Relaxed structures from a DFT study of one Cd atom on free-standing pristine monolayer 1T-ZrS2

They can include metastable forms and reference structures, such as a clean host or a free molecule. Learned potentials proposed many of the starting structures, and made any amorphous part.

A slab (CdS32Zr16), relaxed in r2SCAN+rVV10:
49
Lattice="14.7135 0 0 -7.3568 12.7423 0 0 0 17" pbc="T T F"
S 0.88 2.634 5.95
S 8.236 2.644 6.043
S 4.593 2.662 6.021
S 11.88 2.662 6.02
S -1.001 5.836 6.021
S 2.761 5.836 6.021
S -2.806 9.001 6.043
S 0.88 9.005 6.04
S 4.567 9 6.043
S -4.644 12.147 6.021
S 6.404 12.147 6.02
S -0.959 12.191 6.04
S 2.719 12.191 6.039
S 6.388 5.814 6.068
S 10.086 5.814 6.068
S 8.237 9.017 6.068
Zr 2.73 1.566 7.36
Zr 13.743 1.566 7.36
Zr 0.881 4.77 7.36
Zr 6.398 1.572 7.477
Zr 10.076 1.573 7.475
Zr 4.549 4.752 7.545
Zr 8.238 4.765 7.489
Zr 11.925 4.753 7.546
Zr -0.958 7.944 7.476
Zr 2.72 7.943 7.477
Zr 6.404 7.94 7.488
Zr 10.071 7.94 7.489
Zr -2.798 11.129 7.477
Zr 0.881 11.129 7.476
Zr 4.559 11.129 7.475
Zr 8.237 11.14 7.545
S 4.525 0.53 8.889
S 8.237 0.509 8.917
S 11.948 0.529 8.888
S 0.88 0.573 8.886
S -0.905 3.664 8.886
S 2.666 3.665 8.886
S 6.4 3.683 8.939
S 10.074 3.682 8.939
S 0.881 6.843 8.889
S -2.788 6.89 8.939
S 4.548 6.89 8.939
S 8.237 6.881 8.94
S -4.625 10.072 8.939
S -0.958 10.068 8.917
S 2.719 10.068 8.917
S 6.385 10.072 8.939
Cd 0.876 2.632 11.05

A slab (CdS32Zr16), relaxed in r2SCAN+rVV10:
49
Lattice="14.7135 0 0 -7.3568 12.7423 0 0 0 17" pbc="T T F"
S 0.996 2.692 6.029
S 11.949 2.693 6.028
S -0.884 5.862 6.047
S 10.144 5.859 6.049
S -2.724 9.049 6.047
S 0.956 9.049 6.047
S 4.641 9.005 6.03
S 8.305 9.005 6.029
S 6.472 12.233 5.956
S -4.529 12.262 6.029
S 2.761 12.261 6.03
S 4.623 2.671 6.075
S 8.323 2.671 6.075
S 2.802 5.859 6.05
S 6.473 5.876 6.075
S -0.884 12.243 6.05
Zr -0.885 1.629 7.368
Zr -6.393 11.164 7.368
Zr 4.623 11.167 7.368
Zr 6.473 1.623 7.495
Zr -2.725 4.801 7.484
Zr 0.955 4.802 7.483
Zr 4.638 4.797 7.494
Zr 8.305 4.798 7.494
Zr -4.563 7.986 7.485
Zr -0.884 7.988 7.481
Zr 2.793 7.986 7.486
Zr -2.725 11.174 7.483
Zr 0.953 11.172 7.485
Zr 2.783 1.61 7.553
Zr 10.161 1.609 7.551
Zr 6.471 7.998 7.552
S 0.901 0.522 8.893
S 4.636 0.54 8.947
S 8.31 0.541 8.947
S 12.046 0.523 8.894
S -0.884 3.701 8.896
S 2.785 3.748 8.946
S 6.473 3.74 8.945
S 10.161 3.748 8.946
S -2.722 6.925 8.924
S 0.954 6.925 8.924
S 4.621 6.929 8.947
S 8.324 6.929 8.946
S -4.595 10.129 8.896
S -0.884 10.109 8.924
S 2.827 10.129 8.897
S 6.473 10.174 8.894
Cd 6.48 12.239 11.044
